Relaxed surfaces of AlLiMgSe3 (Cc)

Miller indices refer to the conventional cell with roughly a = 12.4 Å, b = 7.2 Å, c = 6.6 Å, beta = 90.2°. A slab's termination, or an adsorbate's site, needn't be the most stable one. Unless it was free, the lattice is the bulk crystal's, which may come from another functional.

A (010) slab (6 Al, 6 Li, 6 Mg and 18 Se atoms), relaxed in r2SCAN:
36
Lattice="6.6045 0 0 0.0107 12.366 0 0 0 22.8827" pbc="T T F"
Se 5.711 12.341 6.981
Se 5.96 4.246 7.173
Se 5.951 8.158 7.221
Li 3.515 8.253 7.524
Al 3.636 0.033 7.896
Mg 3.611 4.073 7.862
Li 6.501 2.008 8.324
Se 2.44 1.934 8.417
Al 6.475 6.198 8.364
Mg 6.515 10.346 8.374
Se 2.541 10.41 8.462
Se 2.365 6.198 8.604
Se 5.633 6.173 10.686
Se 5.763 1.931 10.82
Li 3.224 2.023 10.893
Al 3.196 6.229 10.884
Se 5.824 10.409 10.904
Mg 3.245 10.252 10.957
Mg 6.542 4.069 11.926
Al 6.493 0.046 11.998
Se 2.517 4.226 11.978
Li 6.531 8.206 11.99
Se 2.466 8.114 12.062
Se 2.336 12.356 12.197
Se 5.662 0.015 14.279
Se 5.838 4.227 14.421
Al 3.167 0.015 14.518
Mg 3.208 4.163 14.509
Se 5.748 8.117 14.465
Li 3.205 8.191 14.559
Al 0.339 6.216 14.987
Mg 0.314 10.256 15.02
Li 0.207 2.07 15.359
Se 2.644 1.975 15.662
Se 2.663 10.429 15.71
Se 2.403 6.158 15.902

A (110) slab (4 Al, 4 Li, 4 Mg and 12 Se atoms), relaxed in r2SCAN with the first 8 atoms held:
24
Lattice="6.6045 0 0 0.0053 7.1425 0 0 0 24.8224" pbc="T T F"
Se 5.704 0.538 11.32
Al 3.261 0.621 11.388
Se 2.545 2.847 11.395
Li 0.022 2.978 11.472
Li 3.324 4.12 13.446
Se 2.593 6.594 13.351
Mg 0.02 6.536 13.488
Se 5.847 4.121 13.598
Se 2.631 3.191 7.014
Se 5.887 0.468 7.357
Li 3.4 0.893 7.472
Mg 0.333 2.729 7.691
Mg 3.292 4.089 9.214
Al 6.566 6.548 9.295
Se 5.868 4.28 9.459
Se 2.41 6.582 9.485
Mg 3.351 0.584 15.497
Al 6.519 3.048 15.542
Se 5.925 0.734 15.598
Se 2.388 3.005 15.688
Al 3.576 4.537 17.001
Li 0.209 6.317 17.356
Se 5.749 4.004 17.618
Se 2.686 6.51 17.686

A (001) slab (8 Al, 8 Li, 8 Mg and 24 Se atoms), relaxed in r2SCAN with the first 16 atoms held:
48
Lattice="7.1425 0 0 -0.0177 12.3813 0 0 0 27.5289" pbc="T T F"
Mg 4.152 1.027 11.38
Li 0.545 3.128 11.383
Mg 0.572 7.218 11.38
Li 4.107 9.319 11.383
Se 4.107 5.255 13.764
Se 0.527 11.446 13.764
Se 0.548 2.977 13.906
Se 4.11 9.168 13.906
Se 4.301 1.01 13.952
Se 0.721 7.2 13.952
Al 6.587 1.045 14.624
Al 3.007 7.236 14.624
Mg 2.964 3.087 14.682
Li 6.548 5.104 14.685
Mg 6.526 9.278 14.682
Li 2.968 11.295 14.685
Se 0.581 2.817 7.019
Se 0.768 7.124 7
Se 4.122 9.071 7.103
Se 4.306 0.942 7.208
Se 4.122 5.175 7.595
Li 6.806 5.066 7.928
Al 2.882 7.276 7.957
Mg 2.876 2.888 8.058
Mg 6.311 8.592 8.142
Al 6.279 1.52 8.17
Li 3.447 11.179 8.162
Al 4.205 5.155 10.011
Se 6.608 0.955 10.506
Se 2.995 7.198 10.454
Se 2.999 3.191 10.648
Se 6.485 5.167 10.573
Se 6.577 9.4 10.612
Se 2.835 11.362 10.591
Al 0.622 11.349 11.304
Al 4.216 5.113 16.502
Li 0.688 3.158 16.814
Mg 0.584 7.204 16.917
Se 6.621 1.017 16.952
Se 3.119 7.161 17.042
Se 3.161 3.136 17.249
Se 6.515 9.364 17.226
Se 6.421 5.126 17.273
Se 2.618 11.36 17.629
Al 0.287 11.44 18.137
Mg 4.394 0.743 18.227
Li 4.515 10.047 18.743
Se 5.928 11.809 19.928

A (11-1) slab (6 Al, 6 Li, 6 Mg and 18 Se atoms), relaxed in r2SCAN with the first 12 atoms held:
36
Lattice="7.1425 0 0 -3.5673 9.0542 0 0 0 27.1268" pbc="T T F"
Li 4.159 4.088 11.676
Se 0.539 7.211 11.827
Mg 2.988 7.942 12.388
Se 3.017 2.065 12.694
Mg 0.601 2.706 13.144
Se 4.289 5.982 13.345
Al -0.629 6.51 13.83
Se 6.406 0.752 14.16
Al 4.121 1.266 14.594
Se 0.542 4.677 14.803
Li 3.015 5.147 15.374
Se -0.547 8.339 15.451
Se 0.925 1.811 7.195
Li -0.804 8.853 7.578
Se -0.582 6.301 8.035
Mg 2.849 2.879 8.315
Se 4.508 1.093 8.77
Al -0.374 1.668 9.15
Mg 4.443 6.794 9.186
Se 2.783 5.005 9.62
Al 0.478 5.572 10.016
Se -2.892 8.951 10.412
Se -0.498 3.507 10.814
Li 3.203 0.362 10.912
Li -2.971 8.873 16.178
Se 4.097 2.956 16.355
Mg -0.563 3.689 16.94
Se 2.922 6.948 17.184
Se 0.721 1.697 17.777
Mg 0.469 7.531 17.799
Al 2.939 2.215 18.461
Al 4.034 5.492 18.585
Se -0.794 5.493 18.722
Se 3.944 0.358 19.469
Li 6.259 1.084 19.521
Se 2.928 4.049 19.965
